Relaxed surfaces of Co3Ir (P63/mmc)

Miller indices refer to the conventional cell with roughly a = 5.1 Å, c = 4.1 Å. A slab's termination, or an adsorbate's site, needn't be the most stable one. Unless it was free, the lattice is the bulk crystal's, which may come from another functional.

A (10-10) slab (18 Co and 6 Ir atoms, net moment 39.7 μB), relaxed in r2SCAN:
24
Lattice="4.1135 0 0 0 5.1441 0 0 0 26.2381" pbc="T T F"
Co 1.028 1.289 7.288
Co 1.028 3.855 7.288
Ir 3.085 0 7.869
Co 3.085 2.572 7.94
Ir 1.028 2.572 9.43
Co 1.028 0 9.459
Co 3.085 1.232 10.156
Co 3.085 3.913 10.156
Co 1.028 1.255 11.631
Co 1.028 3.89 11.631
Co 3.085 0 12.336
Ir 3.085 2.572 12.37
Ir 1.028 0 13.868
Co 1.028 2.572 13.902
Co 3.085 1.317 14.607
Co 3.085 3.827 14.607
Co 1.028 1.341 16.082
Co 1.028 3.804 16.082
Ir 3.085 0 16.808
Co 3.085 2.572 16.779
Co 1.028 0 18.298
Ir 1.028 2.572 18.369
Co 3.085 1.283 18.95
Co 3.085 3.861 18.95

A (20-21) slab (36 Co and 12 Ir atoms, net moment 80.7 μB), relaxed in r2SCAN:
48
Lattice="5.1441 0 0 2.5721 9.3558 0 0 0 24.5074" pbc="T T F"
Co 2.574 0.382 7.217
Ir 5.146 0.612 7.253
Co 3.749 5.181 7.284
Co 6.542 5.181 7.284
Co 1.342 2.748 7.518
Co 3.803 2.748 7.518
Ir 5.145 7.27 7.484
Co 2.573 7.428 7.551
Ir 5.145 4.12 9.135
Co 2.572 4.138 9.174
Co 3.818 8.772 9.157
Co 6.472 8.772 9.157
Ir 2.572 1.612 9.447
Co 3.822 6.317 9.444
Co 6.467 6.317 9.444
Co 5.144 1.573 9.549
Co 1.255 3.047 11.126
Co 3.89 3.047 11.126
Co 2.573 7.735 11.07
Ir 5.145 7.753 11.13
Co 1.257 0.564 11.411
Co 3.887 0.565 11.411
Ir 2.572 5.228 11.447
Co 5.144 5.228 11.464
Co 5.144 2.007 13.043
Ir 2.572 2.006 13.06
Co 3.887 6.67 13.096
Co 6.401 6.67 13.096
Co 1.254 4.188 13.381
Co 3.889 4.187 13.381
Ir 2.571 8.837 13.377
Co 5.143 8.855 13.437
Co 5.144 5.661 14.958
Co 1.322 0.917 15.064
Co 3.822 0.918 15.063
Ir 2.572 5.622 15.061
Co 2.572 3.096 15.333
Co 3.898 7.818 15.35
Co 6.389 7.818 15.35
Ir 5.144 3.114 15.373
Co 1.341 4.486 16.989
Co 3.803 4.486 16.989
Co 5.144 9.163 16.956
Ir 2.571 9.32 17.023
Co 1.395 2.054 17.223
Co 3.746 2.053 17.223
Ir 5.143 6.623 17.255
Co 2.57 6.853 17.29

A (30-31) slab (48 Co and 16 Ir atoms, net moment 107.8 μB), relaxed in r2SCAN:
64
Lattice="5.1441 0 0 2.5721 13.12 0 0 0 24.8676" pbc="T T F"
Ir 5.144 0.044 7.233
Co 1.291 2.185 7.277
Co 3.854 2.185 7.277
Co 5.144 13.028 7.278
Ir 5.144 10.626 7.882
Co 3.744 8.529 8
Co 6.544 8.529 8
Co 2.572 10.735 7.954
Ir 5.144 3.948 8.519
Co 2.572 3.909 8.566
Co 1.301 6.148 8.585
Co 3.843 6.148 8.585
Co 5.144 1.443 9.305
Ir 2.572 1.455 9.279
Co 3.809 12.351 9.319
Co 6.479 12.351 9.319
Co 2.572 7.782 10.01
Ir 5.144 7.769 9.999
Co 3.827 9.969 9.979
Co 6.461 9.969 9.979
Co 1.241 3.157 10.658
Co 3.904 3.157 10.658
Ir 2.572 5.344 10.674
Co 5.144 5.327 10.741
Co 1.255 0.72 11.354
Co 3.889 0.72 11.354
Co 2.572 11.625 11.36
Ir 5.144 11.655 11.417
Co 3.888 7.009 12.119
Co 6.4 7.009 12.119
Ir 2.572 9.203 12.123
Co 5.144 9.205 12.152
Ir 2.572 2.405 12.745
Co 5.144 2.403 12.716
Co 1.256 4.598 12.749
Co 3.888 4.598 12.749
Co 3.889 10.887 13.514
Co 6.399 10.887 13.514
Ir 2.572 13.073 13.451
Co 5.144 13.102 13.508
Co 5.144 6.281 14.127
Ir 2.572 6.263 14.194
Co 3.904 8.451 14.209
Co 6.385 8.451 14.209
Co 1.317 1.639 14.889
Co 3.827 1.639 14.889
Co 2.572 3.826 14.858
Ir 5.144 3.838 14.868
Co 3.907 12.377 15.549
Co 6.381 12.377 15.549
Ir 2.572 10.152 15.588
Co 5.144 10.164 15.563
Co 1.301 5.459 16.283
Co 3.843 5.459 16.283
Co 2.572 7.698 16.301
Ir 5.144 7.66 16.348
Co 2.572 0.873 16.913
Co 1.4 3.079 16.867
Co 3.744 3.079 16.867
Ir 5.144 0.982 16.986
Co 3.854 9.423 17.59
Co 6.435 9.423 17.59
Ir 5.144 11.563 17.634
Co 2.572 11.7 17.59
